Relaxed structures from a DFT study of GaN (P63mc); wurtzite structure, in shear on (0001) along [2-1-10]

They can include metastable forms, forms that only their symmetry keeps from distorting, and reference structures, such as a clean host or a free molecule. Many lattices were held, and may come from another functional.

The crystal (GaN), relaxed in r2SCAN with its shear strain held at 1.4% and its other strains free:
{"group": "Cc", "cell": {"a": 3.187, "b": 5.521, "c": 5.193, "beta": 90.8}, "sites": [["Ga", "4a", 0.499, 0.1666, 0.9998], ["N", "4a", 0.001, 0.3334, 0.1232]]}

The crystal (GaN), relaxed in r2SCAN with its shear strain held at 3.5% and its other strains free:
{"group": "Cc", "cell": {"a": 3.184, "b": 5.523, "c": 5.197, "beta": 92.0}, "sites": [["Ga", "4a", 0.4977, 0.1666, 0.9997], ["N", "4a", 0.0023, 0.3336, 0.1233]]}

The crystal (GaN), relaxed in r2SCAN with its shear strain held at 7% and its other strains free:
{"group": "Cc", "cell": {"a": 3.176, "b": 5.528, "c": 5.21, "beta": 94.0}, "sites": [["Ga", "4a", 0.0047, 0.3332, 0.5007], ["N", "4a", 0.4953, 0.1654, 0.3763]]}

The crystal (GaN), relaxed in r2SCAN with its shear strain held at 10.5% and its other strains free:
{"group": "Cc", "cell": {"a": 3.164, "b": 5.538, "c": 5.23, "beta": 95.98}, "sites": [["Ga", "4a", 0.007, 0.3333, 0.5013], ["N", "4a", 0.493, 0.1641, 0.3757]]}

The crystal (GaN), relaxed in r2SCAN with its shear strain held at 14% and its other strains free:
{"group": "Cc", "cell": {"a": 3.148, "b": 5.55, "c": 5.259, "beta": 97.94}, "sites": [["Ga", "4a", 0.4907, 0.1665, 0.9979], ["N", "4a", 0.0093, 0.3377, 0.1251]]}

The crystal (GaN), relaxed in r2SCAN with its shear strain held at 17.5% and its other strains free:
{"group": "Cc", "cell": {"a": 3.127, "b": 5.565, "c": 5.294, "beta": 99.88}, "sites": [["Ga", "4a", 0.4879, 0.1665, 0.997], ["N", "4a", 0.0121, 0.34, 0.126]]}

The crystal (GaN), relaxed in r2SCAN with its shear strain held at 21% and its other strains free:
{"group": "Cc", "cell": {"a": 3.105, "b": 5.58, "c": 5.332, "beta": 101.8}, "sites": [["Ga", "4a", 0.4849, 0.1663, 0.9959], ["N", "4a", 0.0151, 0.3422, 0.1271]]}

The crystal (GaN), relaxed in r2SCAN with its shear strain held at 24.5% and its other strains free:
{"group": "Cc", "cell": {"a": 3.08, "b": 5.6, "c": 5.377, "beta": 103.68}, "sites": [["Ga", "4a", 0.4821, 0.1658, 0.9946], ["N", "4a", 0.0179, 0.3446, 0.1284]]}

The crystal (GaN), relaxed in r2SCAN with its shear strain held at 28% and its other strains free:
{"group": "Cc", "cell": {"a": 3.054, "b": 5.615, "c": 5.425, "beta": 105.54}, "sites": [["Ga", "4a", 0.4783, 0.1656, 0.9929], ["N", "4a", 0.0217, 0.3471, 0.1301]]}

The crystal (GaN), relaxed in r2SCAN with its shear strain held at 35% and its other strains free:
{"group": "Cc", "cell": {"a": 2.995, "b": 5.651, "c": 5.348, "beta": 102.73}, "sites": [["Ga", "4a", 0.2303, 0.0861, 0.0111], ["N", "4a", 0.1467, 0.3986, 0.8659]]}

The crystal (GaN), relaxed in r2SCAN with its shear strain held at 31.5% and its other strains free:
{"group": "Cc", "cell": {"a": 3.025, "b": 5.633, "c": 5.405, "beta": 104.9}, "sites": [["Ga", "4a", 0.2331, 0.0854, 0.0089], ["N", "4a", 0.1439, 0.4009, 0.8681]]}

The crystal (GaN), relaxed in PBEsol with its shear strain held at 1.4% and its other strains free:
{"group": "Cc", "cell": {"a": 3.185, "b": 5.518, "c": 5.191, "beta": 90.8}, "sites": [["Ga", "4a", 0.499, 0.1667, 0.9998], ["N", "4a", 0.001, 0.3334, 0.1232]]}

The crystal (GaN), relaxed in PBEsol with its shear strain held at 3.5% and its other strains free:
{"group": "Cc", "cell": {"a": 3.183, "b": 5.52, "c": 5.194, "beta": 92.0}, "sites": [["Ga", "4a", 0.4976, 0.1667, 0.9997], ["N", "4a", 0.0024, 0.3337, 0.1233]]}

The crystal (GaN), relaxed in PBEsol with its shear strain held at 7% and its other strains free:
{"group": "Cc", "cell": {"a": 3.175, "b": 5.526, "c": 5.207, "beta": 94.0}, "sites": [["Ga", "4a", 0.4952, 0.1667, 0.9993], ["N", "4a", 0.0048, 0.3345, 0.1237]]}

The crystal (GaN), relaxed in PBEsol with its shear strain held at 10.5% and its other strains free:
{"group": "Cc", "cell": {"a": 3.162, "b": 5.534, "c": 5.228, "beta": 95.98}, "sites": [["Ga", "4a", 0.4927, 0.1667, 0.9987], ["N", "4a", 0.0073, 0.3359, 0.1243]]}

The crystal (GaN), relaxed in PBEsol with its shear strain held at 14% and its other strains free:
{"group": "Cc", "cell": {"a": 3.146, "b": 5.546, "c": 5.256, "beta": 97.95}, "sites": [["Ga", "4a", 0.4901, 0.1667, 0.9979], ["N", "4a", 0.0099, 0.3378, 0.1251]]}

The crystal (GaN), relaxed in PBEsol with its shear strain held at 17.5% and its other strains free:
{"group": "Cc", "cell": {"a": 3.125, "b": 5.561, "c": 5.29, "beta": 99.89}, "sites": [["Ga", "4a", 0.0126, 0.3334, 0.5032], ["N", "4a", 0.4874, 0.16, 0.3738]]}

The crystal (GaN), relaxed in PBEsol with its shear strain held at 21% and its other strains free:
{"group": "Cc", "cell": {"a": 3.102, "b": 5.578, "c": 5.328, "beta": 101.8}, "sites": [["Ga", "4a", 0.4844, 0.1664, 0.9956], ["N", "4a", 0.0156, 0.3423, 0.1274]]}

The crystal (GaN), relaxed in PBEsol with its shear strain held at 24.5% and its other strains free:
{"group": "Cc", "cell": {"a": 3.077, "b": 5.596, "c": 5.371, "beta": 103.69}, "sites": [["Ga", "4a", 0.481, 0.1661, 0.9943], ["N", "4a", 0.019, 0.3447, 0.1287]]}

The crystal (GaN), relaxed in PBEsol with its shear strain held at 28% and its other strains free:
{"group": "Cc", "cell": {"a": 3.049, "b": 5.615, "c": 5.417, "beta": 105.56}, "sites": [["Ga", "4a", 0.4773, 0.1655, 0.9927], ["N", "4a", 0.0227, 0.3471, 0.1303]]}

The crystal (GaN), relaxed in PBEsol with its shear strain held at 35% and its other strains free:
{"group": "Cc", "cell": {"a": 2.99, "b": 5.654, "c": 5.336, "beta": 102.71}, "sites": [["Ga", "4a", 0.2291, 0.0864, 0.0114], ["N", "4a", 0.1479, 0.3987, 0.8656]]}

The crystal (GaN), relaxed in PBEsol with its shear strain held at 33.25% and its other strains free:
{"group": "Cc", "cell": {"a": 3.005, "b": 5.643, "c": 5.366, "beta": 103.8}, "sites": [["Ga", "4a", 0.2308, 0.0859, 0.0102], ["N", "4a", 0.1462, 0.3997, 0.8668]]}

The crystal (GaN), relaxed in PBEsol with its shear strain held at 31.5% and its other strains free:
{"group": "Cc", "cell": {"a": 3.02, "b": 5.634, "c": 5.396, "beta": 104.88}, "sites": [["Ga", "4a", 0.2322, 0.0853, 0.0092], ["N", "4a", 0.1448, 0.4006, 0.8678]]}

The crystal (GaN), relaxed in RPBE with its shear strain held at 1.4% and its other strains free:
{"group": "Cc", "cell": {"a": 3.245, "b": 5.622, "c": 5.287, "beta": 90.8}, "sites": [["Ga", "4a", 0.4992, 0.1666, 0.9999], ["N", "4a", 0.0008, 0.3334, 0.1231]]}

The crystal (GaN), relaxed in RPBE with its shear strain held at 3.5% and its other strains free:
{"group": "Cc", "cell": {"a": 3.243, "b": 5.623, "c": 5.29, "beta": 92.0}, "sites": [["Ga", "4a", 0.0021, 0.3334, 0.5002], ["N", "4a", 0.4979, 0.1664, 0.3768]]}

The crystal (GaN), relaxed in RPBE with its shear strain held at 7% and its other strains free:
{"group": "Cc", "cell": {"a": 3.235, "b": 5.628, "c": 5.304, "beta": 94.0}, "sites": [["Ga", "4a", 0.0042, 0.3334, 0.5005], ["N", "4a", 0.4958, 0.1656, 0.3765]]}

The crystal (GaN), relaxed in RPBE with its shear strain held at 10.5% and its other strains free:
{"group": "Cc", "cell": {"a": 3.222, "b": 5.637, "c": 5.327, "beta": 95.98}, "sites": [["Ga", "4a", 0.4936, 0.1666, 0.9988], ["N", "4a", 0.0064, 0.3359, 0.1242]]}

The crystal (GaN), relaxed in RPBE with its shear strain held at 14% and its other strains free:
{"group": "Cc", "cell": {"a": 3.207, "b": 5.648, "c": 5.357, "beta": 97.94}, "sites": [["Ga", "4a", 0.4913, 0.1665, 0.9981], ["N", "4a", 0.0087, 0.3375, 0.1249]]}

The crystal (GaN), relaxed in RPBE with its shear strain held at 17.5% and its other strains free:
{"group": "Cc", "cell": {"a": 3.188, "b": 5.662, "c": 5.393, "beta": 99.88}, "sites": [["Ga", "4a", 0.0111, 0.3338, 0.5027], ["N", "4a", 0.4889, 0.1604, 0.3743]]}

The crystal (GaN), relaxed in RPBE with its shear strain held at 21% and its other strains free:
{"group": "Cc", "cell": {"a": 3.165, "b": 5.679, "c": 5.437, "beta": 101.78}, "sites": [["Ga", "4a", 0.4863, 0.166, 0.9962], ["N", "4a", 0.0137, 0.3419, 0.1268]]}

The crystal (GaN), relaxed in RPBE with its shear strain held at 24.5% and its other strains free:
{"group": "Cc", "cell": {"a": 3.142, "b": 5.696, "c": 5.484, "beta": 103.66}, "sites": [["Ga", "4a", 0.0164, 0.3345, 0.505], ["N", "4a", 0.4836, 0.1558, 0.372]]}

The crystal (GaN), relaxed in RPBE with its shear strain held at 28% and its other strains free:
{"group": "Cc", "cell": {"a": 3.116, "b": 5.715, "c": 5.535, "beta": 105.51}, "sites": [["Ga", "4a", 0.4805, 0.1647, 0.9936], ["N", "4a", 0.0195, 0.3464, 0.1294]]}

The crystal (GaN), relaxed in RPBE with its shear strain held at 35% and its other strains free:
{"group": "Cc", "cell": {"a": 3.061, "b": 5.754, "c": 5.464, "beta": 102.81}, "sites": [["Ga", "4a", 0.2322, 0.0874, 0.0098], ["N", "4a", 0.1448, 0.3997, 0.8672]]}

The crystal (GaN), relaxed in RPBE with its shear strain held at 31.5% and its other strains free:
{"group": "Cc", "cell": {"a": 3.089, "b": 5.733, "c": 5.52, "beta": 104.95}, "sites": [["Ga", "4a", 0.2346, 0.0861, 0.008], ["N", "4a", 0.1424, 0.4015, 0.869]]}
